Relaxed surfaces of IrPdO4 (P2/m)

Miller indices refer to the conventional cell with roughly a = 4.5 Å, b = 3.1 Å, c = 4.5 Å, beta = 90.3°. A slab's termination, or an adsorbate's site, needn't be the most stable one. Unless it was free, the lattice is the bulk crystal's, which may come from another functional.

A (10-1) slab (8 Ir, 32 O and 8 Pd atoms), relaxed in r2SCAN:
48
Lattice="3.1646 0 0 0 12.6946 0 0 0 26.2943" pbc="T T F"
O 1.582 3.156 7.118
O 1.582 9.504 7.118
O 0 1.218 8.164
O 0 5.052 8.212
O 0 7.565 8.164
O 0 11.399 8.212
Ir 0 3.13 8.293
Pd 1.582 6.301 8.331
Ir 0 9.477 8.293
Pd 1.582 12.648 8.331
O 1.582 3.139 9.496
O 1.582 9.487 9.496
O 1.582 0.413 10.441
O 1.582 6.761 10.441
O 0 4.646 11.264
O 0 10.993 11.264
Pd 1.582 3.361 11.496
Pd 1.582 9.708 11.495
Ir 0 0.186 11.613
Ir 0 6.533 11.614
O 0 2.113 11.768
O 0 8.46 11.768
O 1.582 0.016 12.812
O 1.582 6.363 12.812
O 1.582 3.63 13.482
O 1.582 9.977 13.482
O 0 1.533 14.526
O 0 7.88 14.526
Ir 0 3.46 14.681
Ir 0 9.808 14.681
Pd 1.582 0.285 14.799
Pd 1.582 6.633 14.799
O 0 5.347 15.03
O 0 11.695 15.03
O 1.582 3.233 15.853
O 1.582 9.58 15.853
O 1.582 0.507 16.798
O 1.582 6.854 16.798
Ir 0 0.516 18.001
Pd 1.582 3.693 17.963
Ir 0 6.863 18.002
Pd 1.582 10.04 17.963
O 0 2.428 18.13
O 0 4.942 18.082
O 0 8.776 18.131
O 0 11.289 18.082
O 1.582 0.49 19.176
O 1.582 6.837 19.176

A (10-2) slab (12 Ir, 48 O and 12 Pd atoms), relaxed in r2SCAN:
72
Lattice="6.3293 0 0 0 9.9513 0 0 0 26.6879" pbc="T T F"
O 1.582 2.767 7.105
O 4.747 2.777 7.091
O 0.015 0.581 7.34
O 3.149 0.581 7.34
Pd 1.582 9.435 7.374
Ir 3.172 2.205 8.138
Ir 6.322 2.205 8.138
O 3.165 3.987 8.842
O 6.329 3.987 8.842
O 1.582 8.462 9.146
O 4.747 8.58 9.187
O 1.582 1.731 9.279
O 4.747 1.758 9.271
Pd 1.582 5.148 9.273
Pd 4.747 5.145 9.268
O 3.173 6.392 9.416
O 6.321 6.392 9.416
Ir 3.191 8.102 10.282
Ir 6.303 8.102 10.282
O 0 9.892 10.996
O 3.165 9.892 10.996
Pd 1.582 1.206 11.222
Pd 4.747 1.207 11.218
O 1.582 4.717 11.39
O 4.747 4.708 11.381
O 1.582 7.611 11.372
O 4.747 7.597 11.384
O 0.002 2.468 11.487
O 3.162 2.468 11.487
Ir 0.001 4.138 12.432
Ir 3.164 4.138 12.432
O 1.582 0.778 13.175
O 4.747 0.775 13.169
O 0.001 5.887 13.225
O 3.163 5.887 13.225
Pd 1.582 7.158 13.327
Pd 4.747 7.152 13.359
O 1.582 3.585 13.516
O 4.747 3.582 13.511
O 3.166 8.423 13.461
O 6.328 8.423 13.461
Ir 0 0.222 14.254
Ir 3.165 0.222 14.254
O 3.167 1.892 15.199
O 6.327 1.892 15.199
O 1.582 6.714 15.301
O 4.747 6.699 15.313
O 1.582 9.602 15.305
O 4.747 9.594 15.295
Pd 1.582 3.153 15.468
Pd 4.747 3.153 15.464
O 0 4.419 15.69
O 3.164 4.419 15.69
Ir 0.026 6.209 16.404
Ir 3.138 6.209 16.404
O 0.008 7.92 17.269
O 3.157 7.92 17.269
O 1.582 2.602 17.415
O 4.747 2.629 17.406
Pd 1.582 9.166 17.418
Pd 4.747 9.163 17.413
O 1.582 5.732 17.498
O 4.747 5.85 17.539
O 0.001 0.373 17.844
O 3.164 0.373 17.844
Ir 0.007 2.155 18.548
Ir 3.157 2.155 18.548
O 3.18 3.779 19.346
O 6.314 3.779 19.346
Pd 4.747 4.877 19.311
O 1.582 1.583 19.595
O 4.747 1.593 19.581
